Relaxed structures: I4/mcm AgAuF4(110) on Pa-3 SrN2O6(110)

2 cells of AgAuF4(110) on 1 of SrN2O6(110), with [1-10] along [001]; the film is strained by +0.6% and −3.4% in the plane and +1.7% along its normal. The learned potential PET-MAD placed the film on the substrate, for up to three pairs of terminations. DFT then relaxed up to 6 Å on each side of the interface, with the rest of the substrate held and the rest of the film rigid, and the same atoms of each slab alone.

The strained slab of I4/mcm AgAuF4(110) alone (24 Ag, 24 Au and 96 F atoms), relaxed in r2SCAN+rVV10:
144
Lattice="7.684 0 0 0 10.8668 0 0 0 38.4" pbc="T T F"
Ag 2.427 2.143 7.28
Ag 6.269 7.576 7.28
F 4.2 0.787 7.486
F 0.687 3.535 7.486
F 0.359 6.22 7.486
F 4.529 8.968 7.487
Au 0.538 4.88 8.905
Au 4.38 10.313 8.905
F 6.853 0.786 9.128
F 3.076 3.441 9.138
F 5.765 3.51 9.127
F 3.011 6.219 9.128
F 1.922 8.943 9.127
F 6.918 8.875 9.138
F 1.853 0.854 9.176
Au 4.387 4.863 9.152
F 5.695 6.287 9.176
Au 0.544 10.297 9.152
F 4.302 0.784 10.329
F 0.642 3.542 10.328
F 0.461 6.219 10.328
F 4.483 8.977 10.328
Ag 6.316 2.158 11.045
Ag 2.474 7.591 11.045
Ag 2.471 2.164 11.153
Ag 6.312 7.598 11.153
F 0.518 0.808 11.736
F 4.428 3.512 11.735
F 4.36 6.242 11.736
F 0.585 8.945 11.735
F 3.01 0.826 13.135
F 5.755 0.815 13.127
F 1.937 3.505 13.137
F 6.873 3.505 13.137
Au 0.55 4.879 13.133
Au 4.394 4.876 13.137
F 1.913 6.248 13.127
F 6.852 6.259 13.135
F 3.031 8.939 13.137
F 5.779 8.938 13.137
Au 0.552 10.31 13.137
Au 4.393 10.313 13.133
F 0.493 0.772 14.573
F 4.451 3.548 14.575
F 4.335 6.205 14.573
F 0.609 8.982 14.575
Ag 2.475 2.162 15.147
Ag 6.317 7.595 15.147
Ag 6.315 2.162 15.163
Ag 2.473 7.595 15.163
F 4.336 0.777 15.746
F 0.615 3.546 15.743
F 0.494 6.21 15.746
F 4.457 8.98 15.743
F 1.913 0.815 17.172
F 6.852 0.826 17.179
F 3.031 3.505 17.182
F 5.779 3.505 17.181
Au 0.552 4.876 17.181
Au 4.393 4.879 17.177
F 5.755 6.248 17.172
F 3.01 6.259 17.179
F 1.937 8.938 17.181
F 6.873 8.939 17.182
Au 0.55 10.313 17.177
Au 4.394 10.31 17.181
F 4.335 0.772 18.618
F 0.609 3.548 18.619
F 0.493 6.205 18.618
F 4.451 8.982 18.619
Ag 2.473 2.162 19.207
Ag 6.317 2.162 19.191
Ag 2.475 7.595 19.191
Ag 6.315 7.595 19.207
F 0.494 0.777 19.79
F 4.457 3.546 19.787
F 4.336 6.21 19.79
F 0.615 8.98 19.787
F 3.01 0.826 21.223
F 5.755 0.815 21.216
F 1.937 3.505 21.225
F 6.873 3.505 21.226
Au 0.55 4.879 21.221
Au 4.394 4.876 21.225
F 1.913 6.248 21.216
F 6.852 6.259 21.223
F 3.031 8.939 21.226
F 5.779 8.938 21.225
Au 0.552 10.31 21.225
Au 4.393 10.313 21.221
F 0.493 0.772 22.662
F 4.451 3.548 22.663
F 4.335 6.205 22.662
F 0.609 8.982 22.663
Ag 2.475 2.162 23.235
Ag 6.317 7.595 23.235
Ag 6.315 2.162 23.251
Ag 2.473 7.595 23.251
F 4.336 0.777 23.834
F 0.615 3.546 23.831
F 0.494 6.21 23.834
F 4.457 8.98 23.831
F 1.913 0.815 25.26
F 6.852 0.826 25.267
F 3.031 3.505 25.27
F 5.779 3.505 25.27
Au 0.552 4.876 25.27
Au 4.393 4.879 25.266
F 5.755 6.248 25.26
F 3.01 6.259 25.267
F 1.937 8.938 25.27
F 6.873 8.939 25.27
Au 0.55 10.313 25.266
Au 4.394 10.31 25.27
F 4.354 0.817 26.664
F 0.589 3.502 26.661
F 0.512 6.25 26.664
F 4.431 8.935 26.661
Ag 6.318 2.16 27.264
Ag 2.476 7.594 27.264
Ag 2.472 2.161 27.394
Ag 6.314 7.594 27.394
F 0.458 0.775 28.109
F 4.496 3.541 28.103
F 4.3 6.208 28.109
F 0.654 8.974 28.103
F 2.999 0.797 29.324
F 5.708 0.873 29.283
F 6.924 3.485 29.268
F 1.942 3.567 29.284
Au 0.55 4.899 29.286
F 6.841 6.231 29.324
F 1.866 6.307 29.283
F 3.082 8.919 29.268
F 5.784 9.001 29.284
Au 4.392 10.332 29.286
Au 4.395 4.87 29.535
Au 0.553 10.304 29.535
F 0.397 0.774 30.962
F 4.559 3.524 30.951
F 4.239 6.207 30.962
F 0.717 8.957 30.951
Ag 6.344 2.178 31.16
Ag 2.502 7.612 31.16
